Relaxed structures: P21/c SrNb2O6(011) on P4mm BaTiO3(100)

1 cell of SrNb2O6(011) on 6 of BaTiO3(100), with [100] along [010]; the film is strained by +3.5% and −1.8% in the plane and −0.4% along its normal. The learned potential PET-MAD placed the film on the substrate, for up to three pairs of terminations. DFT then relaxed up to 6 Å on each side of the interface, with the rest of the substrate held and the rest of the film rigid, and the same atoms of each slab alone.

The interface (Ba30Nb32O186Sr16Ti30), relaxed in r2SCAN+rVV10:
294
Lattice="7.9523 0 0 0 12.1137 0 0 0 53.76" pbc="T T F"
O 0.096 1.929 7.21
O 4.073 1.929 7.21
O 2.035 3.887 7.232
O 6.011 3.887 7.232
O 0.096 5.967 7.21
O 4.073 5.967 7.21
O 2.035 7.925 7.232
O 6.011 7.925 7.232
O 0.096 10.005 7.21
O 4.073 10.005 7.21
O 2.035 11.963 7.232
O 6.011 11.963 7.232
Ti 1.912 2.096 7.342
Ti 5.888 2.096 7.342
Ti 1.912 6.134 7.342
Ti 5.888 6.134 7.342
Ti 1.912 10.172 7.342
Ti 5.888 10.172 7.342
Ba 3.957 0.009 9.143
Ba 7.934 0.009 9.143
Ba 3.957 4.047 9.143
Ba 7.934 4.047 9.143
Ba 3.957 8.085 9.143
Ba 7.934 8.085 9.143
O 2.011 1.966 9.222
O 5.987 1.966 9.222
O 2.011 6.004 9.222
O 5.987 6.004 9.222
O 2.011 10.042 9.222
O 5.987 10.042 9.222
O 0.048 1.962 11.21
O 4.024 1.962 11.21
Ti 1.919 2.101 11.227
Ti 5.895 2.101 11.227
O 2.007 3.935 11.212
O 5.984 3.935 11.212
O 0.048 6 11.21
O 4.024 6 11.21
Ti 1.919 6.139 11.227
Ti 5.895 6.139 11.227
O 2.007 7.973 11.212
O 5.984 7.973 11.212
O 0.048 10.038 11.21
O 4.024 10.038 11.21
Ti 1.919 10.177 11.227
Ti 5.895 10.177 11.227
O 2.007 12.011 11.212
O 5.984 12.011 11.212
Ba 0 0.013 13.195
Ba 3.976 0.013 13.195
O 1.988 1.974 13.195
O 5.964 1.974 13.195
Ba 0 4.051 13.195
Ba 3.976 4.051 13.195
O 1.988 6.012 13.195
O 5.964 6.012 13.195
Ba 0 8.088 13.195
Ba 3.976 8.088 13.195
O 1.988 10.05 13.195
O 5.964 10.05 13.195
O 0 1.974 15.184
O 3.976 1.974 15.184
Ti 1.988 2.087 15.184
Ti 5.964 2.087 15.184
O 1.988 3.953 15.184
O 5.964 3.953 15.184
O 0 6.012 15.184
O 3.976 6.012 15.184
Ti 1.988 6.125 15.184
Ti 5.964 6.125 15.184
O 1.988 7.991 15.184
O 5.964 7.991 15.184
O 0 10.05 15.184
O 3.976 10.05 15.184
Ti 1.988 10.163 15.184
Ti 5.964 10.163 15.184
O 1.988 12.029 15.184
O 5.964 12.029 15.184
Ba 0 0.013 17.172
Ba 3.976 0.013 17.172
O 1.988 1.974 17.172
O 5.964 1.974 17.172
Ba 0 4.051 17.172
Ba 3.976 4.051 17.172
O 1.988 6.012 17.172
O 5.964 6.012 17.172
Ba 0 8.088 17.172
Ba 3.976 8.088 17.172
O 1.988 10.05 17.172
O 5.964 10.05 17.172
O 0 1.974 19.16
O 3.976 1.974 19.16
Ti 1.988 2.087 19.16
Ti 5.964 2.087 19.16
O 1.988 3.953 19.16
O 5.964 3.953 19.16
O 0 6.012 19.16
O 3.976 6.012 19.16
Ti 1.988 6.125 19.16
Ti 5.964 6.125 19.16
O 1.988 7.991 19.16
O 5.964 7.991 19.16
O 0 10.05 19.16
O 3.976 10.05 19.16
Ti 1.988 10.163 19.16
Ti 5.964 10.163 19.16
O 1.988 12.029 19.16
O 5.964 12.029 19.16
Ba 0 0.003 21.117
Ba 3.975 0 21.118
O 1.993 1.961 21.109
O 5.965 1.963 21.106
Ba 3.983 4.054 21.117
Ba 7.943 4.052 21.115
O 1.996 6.019 21.122
Ba 3.973 8.085 21.137
Ba 7.948 8.085 21.137
O 1.99 10.044 21.125
O 5.966 6.025 21.173
O 5.964 10.035 21.175
O 0.01 1.977 23.1
O 3.978 1.977 23.106
Ti 1.998 2.068 23.096
O 1.994 3.978 23.099
O 1.995 8.019 23.142
O 1.994 12.039 23.134
O 5.965 12.025 23.144
Ti 5.96 2.074 23.17
O 5.967 3.974 23.163
O 0.004 6.035 23.165
O 4.01 6.033 23.18
Ti 1.955 6.107 23.173
Ti 5.934 6.071 23.197
O 4.002 10.048 23.195
Ti 1.973 10.136 23.194
O 7.94 10.051 23.186
Ti 5.95 10.187 23.178
O 5.968 7.979 23.27
Ba 0.099 0.119 25.043
O 5.976 1.886 24.999
O 1.997 1.966 24.979
Ba 0.093 3.964 25.002
Ba 3.883 3.987 25.05
O 1.994 6.036 25.032
Ba 3.934 8.08 25.038
Ba 7.936 8.073 25.031
Ba 3.89 0.109 25.086
O 1.985 10.036 25.052
O 5.989 5.907 25.217
O 5.974 10.129 25.217
O 4.496 3.241 27.544
Sr 6.103 10.84 27.492
O 7.815 3.233 27.572
Sr 6.124 5.119 27.594
O 6.138 7.746 28.089
O 4.37 0.319 28.288
O 7.902 0.314 28.285
O 0.286 5.995 28.609
O 4.024 5.977 28.669
O 2.274 8.059 28.731
O 7.907 9.737 28.656
O 4.337 9.783 28.712
Nb 0.328 2.104 28.894
O 2.185 2.086 28.916
Nb 4.346 2.13 28.944
Nb 0.425 7.933 28.866
Nb 4.418 7.915 28.866
O 6.125 2.216 29.57
O 2.115 11.112 29.686
Nb 3.877 11.317 30.039
Nb 0.078 11.309 30.097
O 6.168 11.272 30.245
O 6.175 5.33 30.264
O 0.495 3.581 30.438
O 3.837 3.577 30.431
Nb 0.066 5.349 30.492
Nb 3.959 5.382 30.542
O 0.089 7.643 30.63
O 4.51 7.642 30.656
O 0.361 0.902 30.81
O 3.949 0.901 30.826
O 2.19 5.853 30.85
O 0.532 10.285 31.685
O 3.845 10.312 31.699
Sr 2.248 8.306 31.822
Sr 6.148 1.452 31.999
Sr 2.174 2.255 31.981
O 4.546 5.624 32.434
O 7.829 5.639 32.447
Sr 6.216 7.657 32.493
O 6.2 10.08 33.219
O 4.438 2.826 33.318
O 7.928 2.831 33.325
O 2.208 4.462 33.642
O 0.469 8.378 33.579
O 3.964 8.377 33.577
Nb 4.447 10.441 33.618
Nb 0.403 10.489 33.67
O 4.599 0.21 33.792
O 7.8 0.199 33.751
O 2.212 10.67 33.949
Nb 0.404 4.597 33.978
Nb 4.452 4.607 34.044
O 2.204 1.554 34.517
O 6.205 4.71 34.568
Nb 3.957 1.659 35.04
Nb 0.053 1.671 35.108
O 6.197 7.703 35.13
O 0.609 6.063 35.336
O 3.808 6.053 35.292
O 6.2 1.807 35.437
Nb 0.051 7.888 35.413
Nb 3.96 7.937 35.463
O 4.448 9.994 35.502
O 7.936 9.996 35.5
O 0.481 3.434 35.761
O 3.971 3.44 35.767
O 2.208 8.302 35.86
O 0.601 0.652 36.63
O 3.829 0.669 36.657
Sr 2.223 10.724 36.678
Sr 6.2 3.909 37.045
Sr 2.224 4.84 37.002
O 4.593 8.075 37.384
O 7.822 8.094 37.413
Sr 6.201 10.14 37.365
O 6.215 0.449 38.18
O 4.452 5.308 38.279
O 7.942 5.314 38.286
O 0.484 10.861 38.54
O 3.979 10.86 38.537
Nb 4.461 0.811 38.579
Nb 0.418 0.858 38.63
O 2.222 6.944 38.602
O 7.815 2.682 38.711
O 4.614 2.693 38.752
O 2.227 1.039 38.909
Nb 0.418 7.08 38.938
Nb 4.467 7.09 39.004
O 2.218 4.036 39.477
O 6.219 7.193 39.528
Nb 3.972 4.142 40
Nb 0.067 4.154 40.068
O 6.211 10.186 40.09
O 0.623 8.546 40.296
O 3.822 8.536 40.252
O 6.214 4.29 40.397
Nb 0.066 10.37 40.373
Nb 3.975 10.42 40.423
O 4.463 0.363 40.462
O 7.951 0.365 40.46
O 0.495 5.917 40.721
O 3.985 5.923 40.727
O 2.222 10.785 40.821
Sr 2.216 1.068 41.571
O 0.589 3.087 41.586
O 3.877 3.11 41.603
Sr 6.246 6.491 42.064
Sr 2.283 7.276 42.072
Sr 6.18 0.451 42.241
O 4.547 10.597 42.346
O 7.889 10.604 42.346
O 6.236 2.891 43.187
O 0.1 7.883 43.183
O 4.489 7.904 43.176
O 0.408 1.085 43.454
O 3.91 1.112 43.45
Nb 0.388 3.39 43.529
Nb 4.457 3.37 43.497
O 4.574 5.18 43.611
O 7.947 5.169 43.62
O 2.239 3.441 43.764
O 2.236 9.604 43.838
Nb 0.361 9.562 43.923
Nb 4.53 9.573 43.988
O 6.297 9.826 44.349
O 2.309 6.487 44.525
Nb 4.142 6.618 45.141
O 6.231 6.656 45.083
Nb 0.075 0.828 45.23
Nb 0.156 6.633 45.166
Nb 4.006 0.857 45.251
O 6.173 0.703 45.356
O 0.187 2.79 45.422
O 4.397 2.833 45.363
O 4.003 11.095 45.399
O 0.582 11.151 45.476
O 0.491 8.442 45.709
O 4.063 8.445 45.703
O 2.311 1.14 46.021
Sr 2.277 3.908 46.297
Sr 2.292 9.781 46.511
O 0.574 5.614 46.561
O 3.932 5.635 46.601
